Relaxed structures: P21/c La2SiO5(010) on R-3m RbDyS2(10-14)

3 cells of La2SiO5(010) on 5 of RbDyS2(10-14), with [101] along [3-2-1-1]; the film is strained by +1.6% and −4.1% in the plane and +2.0% along its normal. The learned potential PET-MAD placed the film on the substrate, for up to three pairs of terminations. DFT then relaxed up to 6 Å on each side of the interface, with the rest of the substrate held and the rest of the film rigid, and the same atoms of each slab alone.

The interface (35 Dy, 60 La, 150 O, 35 Rb, 70 S and 30 Si atoms), relaxed in r2SCAN+rVV10:
380
Lattice="4.0413 8.926 0 -16.1652 8.926 0 0 0 53.76" pbc="T T F"
Rb -12.118 6.785 7.363
Rb -8.077 6.785 7.363
Rb -4.036 6.785 7.363
Rb 0.006 6.785 7.363
S -14.143 9.46 7.406
S -10.101 9.46 7.406
S -6.06 9.46 7.406
S -2.019 9.46 7.406
S 2.022 9.46 7.406
Rb -12.118 15.711 7.363
Dy -4.042 2.259 7.842
Dy 0 2.259 7.842
S -6.061 4.17 7.831
S -2.019 4.17 7.831
Dy -12.124 11.185 7.842
Dy -8.083 11.185 7.842
Dy -4.042 11.185 7.842
S -14.143 13.095 7.831
S -10.102 13.095 7.831
S -6.061 13.095 7.831
S -4.041 2.357 10.482
S 0 2.357 10.482
S -12.123 11.283 10.482
S -8.082 11.283 10.482
S -4.041 11.283 10.482
Dy -6.063 4.267 10.591
Dy -2.021 4.267 10.591
Rb -14.142 8.653 10.584
Rb -10.101 8.653 10.584
Rb -6.06 8.653 10.584
Rb -2.019 8.653 10.584
Rb 2.023 8.653 10.584
Dy -14.145 13.193 10.591
Dy -10.104 13.193 10.591
Dy -6.063 13.193 10.591
S -8.083 6.104 10.804
S -4.042 6.104 10.804
S 0 6.104 10.804
S -12.124 15.03 10.804
S -8.083 15.03 10.804
S -6.062 4.206 13.373
S -2.021 4.206 13.373
S -14.145 13.132 13.373
S -10.103 13.132 13.373
S -6.062 13.132 13.373
Rb 0 1.607 13.598
Dy -8.083 6.07 13.598
Dy -4.041 6.07 13.598
Dy 0 6.07 13.598
Rb -12.124 10.533 13.598
Rb -8.083 10.533 13.598
Rb -4.041 10.533 13.598
Rb 0 10.533 13.598
Dy -12.124 14.996 13.598
Dy -8.083 14.996 13.598
S -14.145 7.934 13.823
S -10.103 7.934 13.823
S -6.062 7.934 13.823
S -2.021 7.934 13.823
S 2.021 7.934 13.823
S -8.083 6.036 16.356
S -4.041 6.036 16.356
S 0 6.036 16.356
S -12.124 14.962 16.356
S -8.083 14.962 16.356
Rb -6.062 3.437 16.581
Rb -2.021 3.437 16.581
Dy -14.145 7.9 16.581
Dy -10.103 7.9 16.581
Dy -6.062 7.9 16.581
Dy -2.021 7.9 16.581
Dy 2.021 7.9 16.581
Rb -14.145 12.363 16.581
Rb -10.103 12.363 16.581
Rb -6.062 12.363 16.581
S 0 0.838 16.807
S -12.124 9.764 16.807
S -8.083 9.764 16.807
S -4.041 9.764 16.807
S 0 9.764 16.807
S -14.145 7.865 19.34
S -10.103 7.865 19.34
S -6.062 7.865 19.34
S -2.021 7.865 19.34
S 2.021 7.865 19.34
Dy 0 0.804 19.565
Rb -8.083 5.267 19.565
Rb -4.041 5.267 19.565
Rb 0 5.267 19.565
Dy -12.124 9.73 19.565
Dy -8.083 9.73 19.565
Dy -4.041 9.73 19.565
Dy 0 9.73 19.565
Rb -12.124 14.193 19.565
Rb -8.083 14.193 19.565
S -2.021 2.668 19.79
S -14.145 11.594 19.79
S -10.103 11.594 19.79
S -6.062 11.594 19.79
S -2.021 11.594 19.79
S 0.027 0.769 22.331
S -12.128 9.684 22.306
S -8.102 9.682 22.338
S -0.027 9.692 22.303
Rb -2.044 7.076 22.435
S -4.031 9.682 22.362
Dy -2.025 2.588 22.522
Rb -10.053 7.079 22.502
Dy -10.133 11.551 22.523
Rb 2.065 7.145 22.609
Dy -14.129 11.543 22.554
Dy -6.056 11.486 22.563
Dy -2.023 11.579 22.599
S -8.085 13.42 22.613
S -4.055 4.478 22.71
S 0.036 4.493 22.659
Rb -6.102 7.099 22.687
Rb -10.139 16.065 22.657
S -12.139 13.431 22.79
S -4.075 13.351 22.904
S -1.941 2.574 25.198
S -10.089 11.607 25.237
Dy -8.13 13.436 25.198
Dy -0.043 4.522 25.263
Rb -0.013 8.929 25.371
Rb -12.094 9.169 25.395
S -6.251 11.454 25.41
S -14.163 11.581 25.436
Dy -3.877 4.556 25.465
S -1.918 6.364 25.515
S -1.913 11.596 25.537
S -10.297 6.325 25.616
Rb -3.862 9.089 25.641
Dy -12.078 13.462 25.623
S 1.928 6.338 25.827
Dy -4.2 13.371 25.751
S -6.107 6.267 25.919
Rb -8.383 8.889 25.938
S -9.942 15.23 26.045
Rb -16.033 9.051 26.393
O -3.294 4.098 27.538
O -12.163 12.944 27.73
O -4.89 13.101 27.794
La -12.051 7.408 28.264
O -11.382 9.736 28.286
O -4.69 9.813 28.315
La -5.402 7.53 28.407
La -0.385 10.972 28.437
La 1.491 7.663 28.507
O -0.587 8.703 28.469
O -3.31 6.589 28.631
O -13.943 8.741 28.618
O 1.816 10.088 28.593
O -12.547 15.548 28.562
O -9.834 6.661 28.665
O -7.29 8.809 28.674
La -6.753 11.005 28.67
La -13.498 10.968 28.79
Si -3.111 5.005 28.856
Si -12.389 13.986 28.932
Si -5.54 14.015 28.939
O 0.222 2.05 29.186
O -9.185 11.055 29.199
O -2.542 11.028 29.325
O -6.945 13.327 29.47
Si -10.56 10.271 29.606
Si -3.918 10.256 29.695
Si -1.15 1.406 29.805
O -4.254 4.33 29.827
O -1.755 4.97 29.767
O -13.677 13.376 29.751
O -11.196 14.037 30.058
O -8.578 5.13 30.234
La -1.679 7.526 30.219
O 0.57 6.631 30.334
O -8.781 15.508 30.286
La -11.035 16.497 30.288
O -6.168 6.574 30.359
La -8.398 7.617 30.375
O 2.995 8.795 30.423
O -11.509 11.333 30.421
O -3.745 8.862 30.542
O -4.869 11.296 30.51
O -10.402 8.946 30.578
La -9.119 13.067 30.59
La -6.461 4.142 30.682
La 0.275 4.117 30.664
O -1.618 2.406 30.995
O -14.291 11.266 31.42
O -0.825 11.265 31.439
O -7.593 11.312 31.455
La -3.037 4.106 32.027
La -12.463 13.082 32.031
La -5.759 13.079 32.091
O -2.765 6.582 32.223
La -11.699 7.55 32.225
La -4.954 7.501 32.239
O -13.885 8.711 32.204
O -7.125 8.725 32.217
O -0.424 8.696 32.199
O -9.555 6.619 32.341
La 1.756 7.513 32.263
O -12.218 15.536 32.285
O -5.131 5.002 32.69
O 1.615 5.007 32.691
Si -14.062 10.268 32.657
Si -7.329 10.28 32.656
Si -0.588 10.255 32.654
O -7.837 13.954 32.669
O -7.526 4.208 32.977
O -0.79 4.261 32.98
O -10.204 13.13 32.955
O -3.382 1.934 33.523
O -12.812 10.86 33.523
O -6.076 10.86 33.523
Si -6.283 4.903 33.845
Si 0.453 4.903 33.845
O -15.24 10.177 33.795
O -8.505 10.177 33.795
O -1.769 10.177 33.795
Si -8.977 13.829 33.845
La -8.622 7.695 34.193
La -1.886 7.695 34.193
O -10.829 8.579 34.227
O -4.093 8.579 34.227
O 2.643 8.579 34.227
La -11.316 16.621 34.193
O -6.45 6.477 34.279
O 0.286 6.477 34.279
O -9.144 15.403 34.279
La -1.17 2.132 34.458
La -10.6 11.058 34.458
La -3.864 11.058 34.458
O -6.048 3.927 35.096
O 0.688 3.927 35.096
O -8.742 12.853 35.096
O -2.68 3.927 35.227
O -12.11 12.853 35.227
O -5.374 12.853 35.227
La -13.968 11.058 35.867
La -7.232 11.058 35.867
La -0.497 11.058 35.867
O -9.819 6.477 36.045
O -3.083 6.477 36.045
O -12.513 15.403 36.045
La -11.989 7.695 36.13
La -5.254 7.695 36.13
La 1.482 7.695 36.13
O -14.197 8.578 36.096
O -7.461 8.578 36.096
O -0.726 8.578 36.096
Si -2.915 4.903 36.478
O -11.873 10.178 36.529
O -5.138 10.178 36.529
O 1.598 10.178 36.529
Si -12.345 13.829 36.478
Si -5.609 13.829 36.478
O -0.014 1.935 36.8
O -9.444 10.861 36.8
O -2.709 10.861 36.8
O -4.163 4.3 37.349
O -13.592 13.226 37.349
O -6.857 13.226 37.349
O -8.47 4.984 37.62
O -1.734 4.984 37.62
O -11.164 13.91 37.62
Si -1.263 1.332 37.67
Si -10.692 10.258 37.67
Si -3.957 10.258 37.67
La -8.353 7.466 38.019
La -1.618 7.466 38.019
La -11.047 16.392 38.019
O -6.146 6.582 38.052
O 0.589 6.582 38.052
O -10.525 8.685 38.104
O -3.789 8.685 38.104
O 2.946 8.685 38.104
O -8.841 15.508 38.052
La -6.375 4.104 38.284
La 0.36 4.104 38.284
La -9.07 13.03 38.284
O -1.497 2.309 38.921
O -10.927 11.235 38.921
O -4.192 11.235 38.921
O -14.294 11.235 39.053
O -7.559 11.235 39.053
O -0.823 11.235 39.053
La -3.007 4.104 39.692
La -12.437 13.03 39.692
La -5.702 13.03 39.692
O -9.514 6.583 39.922
O -2.779 6.583 39.922
O -13.893 8.685 39.869
O -7.157 8.685 39.869
O -0.422 8.685 39.869
O -12.208 15.509 39.922
La -11.721 7.466 39.955
La -4.986 7.466 39.955
La 1.75 7.466 39.955
Si -14.06 10.258 40.304
Si -7.325 10.258 40.304
Si -0.589 10.258 40.304
O -5.102 4.984 40.355
O 1.634 4.984 40.355
O -7.796 13.91 40.355
O -7.53 4.301 40.626
O -0.795 4.301 40.626
O -10.225 13.227 40.626
O -3.399 2.003 41.18
O -12.829 10.929 41.18
O -6.093 10.929 41.18
O -15.222 10.143 41.447
O -8.487 10.143 41.447
O -1.751 10.143 41.447
Si -6.284 4.9 41.489
Si 0.452 4.9 41.489
Si -8.978 13.826 41.489
La -8.645 7.641 41.907
La -1.91 7.641 41.907
O -10.836 8.557 41.89
O -4.1 8.557 41.89
O 2.635 8.557 41.89
La -11.339 16.567 41.907
O -6.447 6.449 41.954
O 0.288 6.449 41.954
O -9.142 15.375 41.954
La -1.145 2.07 42.114
La -10.575 10.996 42.114
La -3.839 10.996 42.114
O -6.031 3.875 42.689
O 0.704 3.875 42.689
O -8.725 12.801 42.689
O -2.182 3.889 43.489
La -13.895 10.992 43.491
La -7.16 10.992 43.491
La -0.424 10.992 43.491
O -11.611 12.815 43.489
O -4.876 12.815 43.489
O -9.861 6.381 43.783
O -3.125 6.381 43.783
O -14.256 8.525 43.825
O -7.52 8.525 43.825
O -0.785 8.525 43.825
O -12.555 15.307 43.783
La -11.97 7.651 43.93
La -5.235 7.651 43.93
La 1.501 7.651 43.93
O -11.852 10.101 44.232
O -5.116 10.101 44.232
O 1.619 10.101 44.232
O 0.063 1.763 44.281
O -9.367 10.689 44.281
O -2.631 10.689 44.281
Si -3.034 4.867 44.477
Si -12.464 13.793 44.477
Si -5.728 13.793 44.477
O -4.412 4.119 44.86
O -13.841 13.045 44.86
O -7.106 13.045 44.86
La -6.796 4.185 45.249
La -0.061 4.185 45.249
La -9.49 13.111 45.249
Si -1.162 1.286 45.304
Si -10.592 10.213 45.304
Si -3.856 10.213 45.304
O -6.408 6.476 45.524
O 0.328 6.476 45.524
O -9.102 15.402 45.524
La -8.404 7.494 45.729
La -1.669 7.494 45.729
O -10.427 8.663 45.745
O -3.692 8.663 45.745
O 3.044 8.663 45.745
La -11.098 16.419 45.729
O -8.893 5.23 45.804
O -2.158 5.23 45.804
O -11.587 14.156 45.804
O -1.169 2.433 46.398
O -10.599 11.359 46.398
O -3.863 11.359 46.398

The strained slab of P21/c La2SiO5(010) alone (60 La, 150 O and 30 Si atoms), relaxed in r2SCAN+rVV10:
240
Lattice="4.0413 8.926 0 -16.1652 8.926 0 0 0 32" pbc="T T F"
O -3.016 3.803 6.671
O -12.445 12.729 6.671
O -5.71 12.729 6.671
O -9.921 6.501 7.316
O -3.186 6.501 7.316
O -11.448 9.918 7.27
O -4.712 9.918 7.27
O 2.023 9.918 7.27
O -12.616 15.427 7.316
La -11.943 7.672 7.355
La -5.208 7.672 7.355
La 1.528 7.672 7.355
O -13.944 8.703 7.575
O -7.208 8.703 7.575
O -0.473 8.703 7.575
Si -3.025 4.951 7.764
La -13.541 10.981 7.829
La -6.806 10.981 7.829
La -0.07 10.981 7.829
Si -12.454 13.877 7.764
Si -5.719 13.877 7.764
O 0.222 2.129 8.209
O -9.208 11.055 8.209
O -2.472 11.055 8.209
Si -1.15 1.369 8.601
Si -10.58 10.295 8.601
Si -3.844 10.295 8.601
O -4.25 4.477 8.788
O -8.499 5.059 8.836
O -1.763 5.059 8.836
O -13.679 13.403 8.788
O -6.944 13.403 8.789
O -11.193 13.985 8.836
La -8.379 7.505 9.147
La -1.643 7.505 9.147
La -11.073 16.43 9.147
O -6.109 6.628 9.239
O 0.626 6.628 9.239
O -8.803 15.554 9.239
O -10.475 8.796 9.319
O -3.739 8.796 9.319
O 2.996 8.796 9.319
O -2.018 2.345 9.578
La -6.457 4.165 9.585
La 0.279 4.165 9.585
O -11.447 11.271 9.578
O -4.712 11.271 9.578
La -9.151 13.091 9.585
O -14.312 11.285 10.376
O -7.576 11.285 10.376
O -0.841 11.285 10.376
La -3.048 4.161 10.962
La -12.477 13.087 10.962
La -5.742 13.087 10.962
O -13.896 8.71 11.107
O -7.16 8.71 11.107
O -0.425 8.71 11.107
O -9.516 6.608 11.185
O -2.78 6.608 11.185
La -11.709 7.518 11.161
La -4.973 7.517 11.161
La 1.762 7.517 11.161
O -12.21 15.534 11.185
O -5.132 5.023 11.622
O 1.604 5.023 11.622
Si -14.065 10.26 11.583
Si -7.329 10.26 11.583
Si -0.594 10.26 11.583
O -7.826 13.949 11.622
O -7.52 4.22 11.892
O -0.784 4.22 11.892
O -10.214 13.146 11.892
O -3.389 1.933 12.449
O -12.818 10.859 12.449
O -6.083 10.859 12.449
O -15.247 10.176 12.721
O -8.511 10.176 12.721
O -1.776 10.176 12.721
Si -6.289 4.902 12.771
Si 0.446 4.902 12.771
Si -8.983 13.828 12.771
La -8.628 7.694 13.119
La -1.893 7.694 13.119
La -11.322 16.619 13.119
O -6.456 6.476 13.205
O 0.279 6.476 13.205
O -10.835 8.577 13.153
O -4.099 8.577 13.153
O 2.636 8.577 13.153
O -9.151 15.402 13.205
La -1.177 2.13 13.384
La -10.606 11.056 13.384
La -3.871 11.056 13.384
O -6.054 3.925 14.022
O 0.681 3.925 14.022
O -8.749 12.851 14.022
O -2.686 3.926 14.153
O -12.116 12.852 14.153
O -5.381 12.852 14.153
La -13.974 11.056 14.792
La -7.239 11.056 14.792
La -0.503 11.056 14.792
O -9.825 6.475 14.971
O -3.09 6.475 14.971
O -14.203 8.577 15.022
O -7.468 8.577 15.022
O -0.732 8.577 15.022
O -12.519 15.401 14.971
La -11.996 7.694 15.056
La -5.26 7.694 15.056
La 1.475 7.694 15.056
Si -2.921 4.902 15.404
Si -12.351 13.828 15.404
Si -5.616 13.828 15.404
O -11.88 10.176 15.455
O -5.144 10.176 15.455
O 1.592 10.176 15.455
O -0.021 1.933 15.726
O -9.451 10.859 15.726
O -2.715 10.859 15.726
O -4.169 4.299 16.275
O -13.599 13.225 16.275
O -6.863 13.225 16.275
O -8.476 4.983 16.546
O -1.741 4.983 16.546
O -11.171 13.909 16.546
Si -1.269 1.331 16.596
Si -10.699 10.257 16.596
Si -3.963 10.257 16.596
La -8.36 7.464 16.945
La -1.624 7.465 16.945
La -11.054 16.39 16.945
O -6.153 6.581 16.978
O 0.583 6.581 16.978
O -10.531 8.683 17.03
O -3.796 8.683 17.03
O 2.94 8.683 17.03
O -8.847 15.507 16.978
La -6.382 4.103 17.21
La 0.354 4.103 17.21
La -9.076 13.028 17.21
O -1.504 2.308 17.847
O -10.934 11.234 17.847
O -4.198 11.234 17.847
O -14.301 11.234 17.979
O -7.565 11.234 17.979
O -0.83 11.234 17.979
La -3.014 4.102 18.618
La -12.444 13.028 18.618
La -5.708 13.028 18.618
O -9.521 6.581 18.848
O -2.785 6.581 18.848
O -13.899 8.683 18.795
O -7.164 8.683 18.795
O -0.428 8.683 18.795
O -12.215 15.507 18.848
La -11.728 7.465 18.881
La -4.992 7.465 18.881
La 1.743 7.465 18.881
Si -14.067 10.257 19.23
Si -7.331 10.257 19.23
Si -0.596 10.257 19.23
O -5.108 4.982 19.281
O 1.627 4.982 19.281
O -7.803 13.909 19.281
O -7.537 4.299 19.551
O -0.801 4.299 19.551
O -10.231 13.225 19.551
O -3.406 2.002 20.106
O -12.835 10.928 20.106
O -6.1 10.928 20.106
Si -6.29 4.898 20.415
Si 0.445 4.898 20.415
O -15.229 10.142 20.372
O -8.493 10.142 20.372
O -1.758 10.142 20.372
Si -8.985 13.824 20.415
La -8.652 7.64 20.832
La -1.916 7.64 20.832
O -10.842 8.555 20.816
O -4.107 8.556 20.816
O 2.629 8.556 20.816
La -11.346 16.566 20.832
O -6.454 6.448 20.88
O 0.282 6.448 20.88
O -9.148 15.374 20.88
La -1.152 2.069 21.04
La -10.581 10.995 21.04
La -3.846 10.995 21.04
O -6.037 3.873 21.615
O 0.698 3.873 21.615
O -8.732 12.799 21.615
O -2.188 3.887 22.415
La -13.902 10.991 22.417
La -7.166 10.991 22.417
La -0.431 10.991 22.417
O -11.618 12.813 22.415
O -4.882 12.813 22.415
O -9.867 6.379 22.709
O -3.132 6.379 22.709
O -12.561 15.305 22.709
O -14.262 8.523 22.751
O -7.527 8.523 22.751
O -0.791 8.523 22.751
La -11.977 7.65 22.856
La -5.241 7.65 22.856
La 1.494 7.65 22.856
O 0.056 1.762 23.207
O -11.858 10.099 23.158
O -5.123 10.099 23.158
O 1.613 10.099 23.158
O -9.373 10.688 23.207
O -2.638 10.688 23.207
Si -3.041 4.866 23.403
Si -12.47 13.792 23.403
Si -5.735 13.792 23.403
O -4.418 4.118 23.785
O -13.848 13.044 23.785
O -7.112 13.044 23.785
Si -1.169 1.285 24.23
La -6.803 4.183 24.175
La -0.067 4.183 24.175
Si -10.598 10.211 24.23
Si -3.863 10.211 24.23
La -9.497 13.109 24.175
O -6.414 6.475 24.45
O 0.321 6.475 24.45
O -9.108 15.401 24.45
O -8.9 5.229 24.73
O -2.164 5.229 24.73
La -8.411 7.492 24.654
La -1.675 7.492 24.654
O -10.434 8.662 24.671
O -3.698 8.662 24.671
O 3.037 8.662 24.671
O -11.594 14.155 24.73
La -11.105 16.418 24.654
O -1.176 2.431 25.323
O -10.605 11.357 25.323
O -3.87 11.357 25.323
